Relaxed surfaces of Cs2C2N7B9 (Amm2)

Miller indices refer to the conventional cell with roughly a = 6.0 Å, b = 7.7 Å, c = 13.3 Å. A slab's termination, or an adsorbate's site, needn't be the most stable one. Unless it was free, the lattice is the bulk crystal's, which may come from another functional.

A (100) slab (18 B, 4 C, 4 Cs and 14 N atoms), relaxed in r2SCAN with the first 2 atoms held:
40
Lattice="7.6611 0 0 3.8311 6.6343 0 0 0 28.4811" pbc="T T F"
Cs 0.004 0.003 14.241
Cs 3.713 2.143 14.241
Cs 3.345 1.931 8.497
C 1.181 0.682 11.2
N 6.28 0.663 11.208
B 5.019 1.397 11.222
B 7.55 1.435 11.172
C 5.005 2.889 11.155
N 7.574 2.913 11.184
B 3.72 3.648 11.222
B 6.308 3.641 11.163
B 8.833 3.629 11.23
N 3.715 5.106 11.208
N 6.311 5.102 11.184
N 8.843 5.105 11.216
B 5.019 5.82 11.172
B 7.56 5.834 11.23
B 10.121 5.843 11.199
N 3.747 0.664 11.275
B 2.461 1.421 11.288
N 2.449 2.912 11.275
C 1.418 0.819 17.191
B 7.79 1.581 17.214
B 5.265 5.956 17.214
N 3.983 0.802 17.297
N 6.52 0.801 17.272
B 5.246 1.542 17.307
B 2.714 1.567 17.285
N 2.687 3.048 17.297
C 5.25 3.03 17.282
N 7.815 3.051 17.26
B 3.959 3.772 17.307
B 6.544 3.778 17.265
B 9.079 3.762 17.277
N 3.954 5.246 17.272
N 6.55 5.242 17.26
N 9.081 5.242 17.28
B 7.798 5.981 17.277
B 10.352 5.976 17.27
Cs 0.363 0.21 20

A (100) slab (36 B, 8 C, 8 Cs and 28 N atoms), relaxed in r2SCAN:
80
Lattice="7.6611 0 0 -0.0012 13.2686 0 0 0 28.4811" pbc="T T F"
Cs 2.957 4.58 8.508
Cs 3.646 11.219 8.543
B 1.341 0.784 11.148
N 0.041 1.501 11.133
B 0.043 2.963 11.112
B 3.887 0.769 11.246
B 6.449 0.763 11.153
N 2.636 1.501 11.209
N 5.169 1.501 11.201
B 5.172 2.977 11.213
C 1.34 3.715 11.156
N 6.436 3.693 11.152
B 1.328 5.209 11.213
B 6.456 5.178 11.152
N 0.068 5.941 11.178
C 5.164 5.923 11.225
B 0.048 7.399 11.2
B 2.609 7.403 11.241
B 5.172 7.419 11.204
N 1.332 8.135 11.228
N 6.461 8.137 11.201
B 1.323 9.612 11.25
B 6.461 9.596 11.219
N 0.065 10.326 11.204
B 0.043 11.803 11.174
C 1.335 12.558 11.192
N 6.434 12.577 11.203
B 2.63 2.959 11.253
N 3.901 3.691 11.277
B 3.884 5.177 11.301
N 2.6 5.941 11.28
N 3.865 8.134 11.254
B 3.872 9.594 11.296
N 2.6 10.328 11.31
C 5.159 10.35 11.264
B 2.614 11.82 11.304
B 5.175 11.844 11.279
N 3.902 12.576 11.302
Cs 0.083 0.146 14.184
Cs 7.57 4.541 14.154
Cs 3.913 6.78 14.297
Cs 3.739 11.175 14.327
B 6.44 0.768 17.24
N 0.035 1.5 17.227
B 0.042 2.96 17.185
B 5.154 2.977 17.231
C 1.33 3.715 17.218
N 6.431 3.694 17.171
B 1.345 5.209 17.202
B 6.445 5.186 17.177
N 0.072 5.942 17.179
B 0.056 7.404 17.235
B 6.46 9.593 17.228
N 0.069 10.326 17.204
B 0.053 11.811 17.18
N 6.43 12.576 17.201
B 1.342 0.785 17.277
B 3.879 0.765 17.281
N 2.631 1.503 17.28
N 5.163 1.501 17.253
B 2.631 2.962 17.262
N 3.897 3.692 17.277
B 3.874 5.169 17.307
N 2.604 5.943 17.278
C 5.166 5.924 17.289
B 2.617 7.398 17.328
B 5.171 7.419 17.333
N 1.338 8.135 17.28
N 3.871 8.135 17.348
N 6.466 8.136 17.272
B 1.341 9.611 17.268
N 2.604 10.327 17.329
C 5.17 10.35 17.325
B 2.625 11.812 17.329
B 5.158 11.843 17.268
C 1.333 12.557 17.256
N 3.898 12.576 17.303
B 3.873 9.597 17.369
Cs 7.477 4.584 19.939
Cs 6.787 11.214 19.973
